Relaxed structures from a DFT study of MoOCl4 adsorbed on bare C54-TiSi2(001)

They can include metastable forms and reference structures, such as a clean host or a free molecule. Learned potentials proposed many of the starting structures, and made any amorphous part.

A slab (4 Cl, 1 Mo, 1 O, 64 Si and 32 Ti atoms), relaxed in optB88-vdW with the first 48 atoms held:
102
Lattice="12.6778 0 0 -1.7814 12.6219 0 0 0 27.2808" pbc="T T F"
Si 5.014 0.257 5.052
Ti 2.265 0.789 5.052
Si 12.195 1.321 5.052
Si 9.545 1.835 5.052
Ti 6.797 2.366 5.052
Si 4.05 2.899 5.052
Si 1.398 3.412 5.052
Ti 11.329 3.945 5.052
Si 8.581 4.476 5.052
Si 5.93 4.99 5.052
Ti 3.183 5.522 5.052
Si 0.434 6.054 5.052
Si 10.462 6.568 5.052
Ti 7.714 7.1 5.052
Si 4.966 7.632 5.052
Si 2.316 8.146 5.052
Ti -0.433 8.677 5.052
Si 9.498 9.21 5.052
Si 6.847 9.723 5.052
Ti 4.099 10.256 5.052
Si 1.351 10.787 5.052
Si -1.299 11.3 5.052
Ti 8.631 11.833 5.052
Si 5.883 12.365 5.052
Ti 0 0 7.201
Si 9.93 0.532 7.201
Si 7.279 1.046 7.201
Ti 4.532 1.578 7.201
Si 1.783 2.11 7.201
Si 11.811 2.623 7.201
Ti 9.063 3.156 7.201
Si 6.315 3.688 7.201
Si 3.665 4.201 7.201
Ti 0.916 4.733 7.201
Si 10.847 5.265 7.201
Si 8.196 5.779 7.201
Ti 5.448 6.311 7.201
Si 2.701 6.843 7.201
Si 0.049 7.357 7.201
Ti 9.98 7.889 7.201
Si 7.231 8.421 7.201
Si 4.581 8.934 7.201
Ti 1.834 9.466 7.201
Si -0.914 9.999 7.201
Si 9.113 10.512 7.201
Ti 6.364 11.045 7.201
Si 3.617 11.576 7.201
Si 0.966 12.089 7.201
Si 0.915 1.057 9.349
Si 8.162 2.083 9.337
Si 5.459 2.617 9.336
Ti 2.728 3.158 9.313
Si -0.02 3.713 9.348
Si 4.519 5.26 9.342
Si 6.361 7.355 9.331
Ti 8.162 9.461 9.312
Si 5.433 10.009 9.341
Si 2.747 10.584 9.348
Ti 6.361 0.001 9.389
Si 3.595 0.552 9.402
Ti 10.868 1.56 9.413
Si 9.982 4.24 9.386
Ti 7.255 4.727 9.429
Si 1.847 5.741 9.426
Ti 11.772 6.282 9.373
Si 9.018 6.863 9.401
Ti 3.652 7.888 9.408
Si 0.911 8.418 9.402
Si 10.92 8.947 9.368
Ti 0.032 11.056 9.434
Si 9.99 11.547 9.395
Si 7.327 12.035 9.368
Si 5.808 1.446 11.447
Si 11.012 7.605 11.4
Si 3.163 9.45 11.433
Si 11.391 0.118 11.515
Ti 8.66 0.743 11.463
Si 3.153 1.924 11.527
Ti 0.416 2.428 11.472
Si 10.389 3.054 11.492
Si 7.796 3.181 11.466
Ti 5.01 3.921 11.463
Si 2.26 4.322 11.542
Si 6.681 6.225 11.452
Si 4.143 6.379 11.468
Ti 5.881 8.682 11.458
Si 7.758 10.705 11.534
Si 5.172 11.201 11.473
Si -0.494 12.569 11.473
Ti 1.481 7.13 11.612
Si 8.514 8.248 11.551
Si 0.617 9.66 11.589
Ti 10.504 10.187 11.635
Si -0.284 5.069 11.68
Ti 9.375 5.484 11.665
Ti 2.286 11.886 11.663
O 0.177 6.217 12.889
Mo -0.387 8.26 13.28
Cl 9.246 5.517 13.939
Cl 2.278 11.951 13.928
Cl 1.953 8.002 14.021
Cl 10.821 10.009 14.078

A slab (64 Si and 32 Ti atoms), relaxed in vdW-DF2 with the first 48 atoms held:
96
Lattice="12.8861 0 0 -1.8106 12.8293 0 0 0 27.729" pbc="T T F"
Si 5.096 0.261 5.135
Ti 2.303 0.802 5.135
Si 12.396 1.342 5.135
Si 9.702 1.865 5.135
Ti 6.909 2.405 5.135
Si 4.116 2.946 5.135
Si 1.421 3.468 5.135
Ti 11.515 4.009 5.135
Si 8.722 4.55 5.135
Si 6.028 5.072 5.135
Ti 3.235 5.613 5.135
Si 0.442 6.154 5.135
Si 10.634 6.676 5.135
Ti 7.841 7.217 5.135
Si 5.048 7.757 5.135
Si 2.354 8.28 5.135
Ti -0.44 8.82 5.135
Si 9.654 9.361 5.135
Si 6.959 9.883 5.135
Ti 4.166 10.424 5.135
Si 1.373 10.964 5.135
Si -1.321 11.486 5.135
Ti 8.773 12.027 5.135
Si 5.979 12.568 5.135
Ti 0 0 7.319
Si 10.093 0.541 7.319
Si 7.399 1.063 7.319
Ti 4.606 1.604 7.319
Si 1.813 2.144 7.319
Si 12.005 2.666 7.319
Ti 9.212 3.207 7.319
Si 6.419 3.749 7.319
Si 3.725 4.27 7.319
Ti 0.931 4.811 7.319
Si 11.025 5.352 7.319
Si 8.331 5.873 7.319
Ti 5.538 6.415 7.319
Si 2.745 6.956 7.319
Si 0.05 7.478 7.319
Ti 10.144 8.019 7.319
Si 7.35 8.559 7.319
Si 4.656 9.081 7.319
Ti 1.864 9.622 7.319
Si -0.929 10.163 7.319
Si 9.262 10.685 7.319
Ti 6.469 11.226 7.319
Si 3.677 11.766 7.319
Si 0.982 12.288 7.319
Si 3.661 0.556 9.496
Si 0.951 1.02 9.492
Ti 11.043 1.602 9.537
Si 8.276 2.158 9.478
Si 5.544 2.651 9.478
Ti 2.777 3.208 9.533
Si -0.016 3.792 9.492
Si 10.154 4.254 9.494
Si 4.599 5.414 9.489
Si 1.846 5.868 9.491
Si 9.157 6.973 9.522
Si 6.561 7.478 9.531
Ti 3.701 8.026 9.534
Si 0.835 8.546 9.544
Si 11.173 9.095 9.544
Ti 8.307 9.611 9.535
Si 5.439 10.169 9.527
Si 2.846 10.67 9.522
Si 10.162 11.769 9.491
Si 7.409 12.222 9.49
Ti 6.45 0.003 9.561
Ti 7.367 4.811 9.565
Ti 11.957 6.426 9.639
Ti 0.05 11.217 9.639
Ti 8.712 0.753 11.541
Ti 5.113 4.053 11.542
Si 11.454 0.111 11.63
Si 3.389 1.784 11.649
Ti 0.467 2.408 11.55
Si 10.426 3.03 11.648
Si 2.371 4.696 11.632
Si 9.97 8.103 11.587
Ti 5.977 8.82 11.623
Si 2.039 9.536 11.586
Si 5.969 1.552 11.689
Si 7.85 3.251 11.69
Ti 9.587 5.53 11.655
Si 6.897 6.367 11.742
Si 4.368 6.6 11.675
Ti 1.365 7.092 11.65
Ti 10.649 10.548 11.651
Si 7.628 11.021 11.675
Si 5.118 11.299 11.744
Ti 2.419 12.108 11.656
Si 1.497 0.072 11.831
Si -0.571 4.737 11.83
Si 11.815 6.875 12.588
Si 0.195 10.767 12.591
